Relaxed point defects in Na6MnTe4 (P63mc)

Each is one defect in a periodic cell, named by the atoms that it adds and removes. Nearby atoms may have rearranged, and its site needn't be the most stable one. Unless it was free, the lattice is the bulk crystal's, which may come from another functional.

One Te vacancy (Mn8Na48Te31), relaxed in r2SCAN+rVV10:
87
Lattice="9.9993 0 0 9.9993 0 15.2394 9.9993 -17.3194 0" pbc="T T T"
Na 9.998 -14.709 0.014
Na 5.028 -6.094 0.037
Na 2.262 -1.308 0.034
Na 7.742 -1.312 0.055
Te 10.012 -11.531 0.512
Te 5.011 -2.922 0.528
Te 17.221 -15.715 0.73
Te 12.248 -7.079 0.721
Te 12.759 -15.719 0.756
Te 10.006 -3.209 0.758
Te 15.03 -11.817 0.858
Te 7.773 -7.117 0.869
Mn 14.991 -14.432 1.601
Mn 10.026 -5.786 1.598
Na 17.869 -12.782 2.456
Na 12.148 -12.713 2.535
Na 10.083 -9.081 2.469
Na 7.126 -4.187 2.539
Na 12.919 -4.129 2.543
Na 4.988 -0.461 2.508
Na 12.197 -15.999 3.847
Na 17.747 -16.015 3.803
Na 12.824 -7.396 3.788
Na 10.017 -2.616 3.837
Na 15.146 -11.169 4.012
Na 7.33 -7.613 4.016
Te 14.973 -14.412 4.329
Te 10.063 -5.797 4.328
Te 19.931 -14.023 4.535
Te 7.246 -1.604 4.541
Te 12.187 -10.251 4.578
Te 15.069 -5.524 4.586
Te 12.782 -1.601 4.569
Mn 19.685 -11.33 5.224
Mn 15.023 -2.918 5.387
Na 14.991 -16.87 6.304
Na 17.122 -13.356 6.342
Na 12.776 -13.135 6.278
Na 7.93 -4.596 6.311
Na 12.152 -4.577 6.35
Na 10.182 -8.158 6.375
Na 17.288 -9.975 7.294
Na 19.984 -14.73 7.599
Na 7.758 -1.324 7.611
Na 12.254 -1.303 7.65
Na 12.77 -9.953 7.656
Na 15.045 -6.08 7.668
Te 19.979 -11.532 8.01
Te 15.01 -2.904 8.125
Te 22.752 -15.705 8.345
Te 15.049 -11.841 8.282
Te 17.814 -7.13 8.323
Te 17.231 -15.765 8.392
Te 12.291 -7.058 8.449
Te 10.006 -3.209 8.383
Mn 14.998 -14.415 9.165
Mn 10.01 -5.793 9.216
Na 22.063 -12.773 10.091
Na 17.915 -12.709 10.081
Na 19.968 -9.168 10.092
Na 12.914 -4.114 10.143
Na 15.018 -0.461 10.123
Na 17.127 -4.077 10.152
Na 15.004 -11.235 11.348
Na 22.24 -16.018 11.427
Na 17.243 -7.376 11.386
Na 17.733 -16.001 11.467
Na 12.732 -7.361 11.526
Na 10.005 -2.591 11.467
Te 24.981 -14.402 11.906
Te 19.975 -5.771 11.951
Te 19.99 -14.118 12.17
Te 17.754 -10.253 12.19
Te 22.24 -10.284 12.155
Te 15.024 -5.476 12.198
Te 12.779 -1.593 12.189
Te 17.24 -1.582 12.207
Mn 19.996 -11.544 13.015
Mn 15.012 -2.89 13.033
Na 24.99 -16.843 13.919
Na 17.07 -13.195 13.925
Na 22.912 -13.204 13.942
Na 19.965 -8.208 13.948
Na 12.114 -4.553 13.948
Na 17.886 -4.585 13.974
Na 17.248 -9.957 15.231
Na 22.78 -9.965 15.226
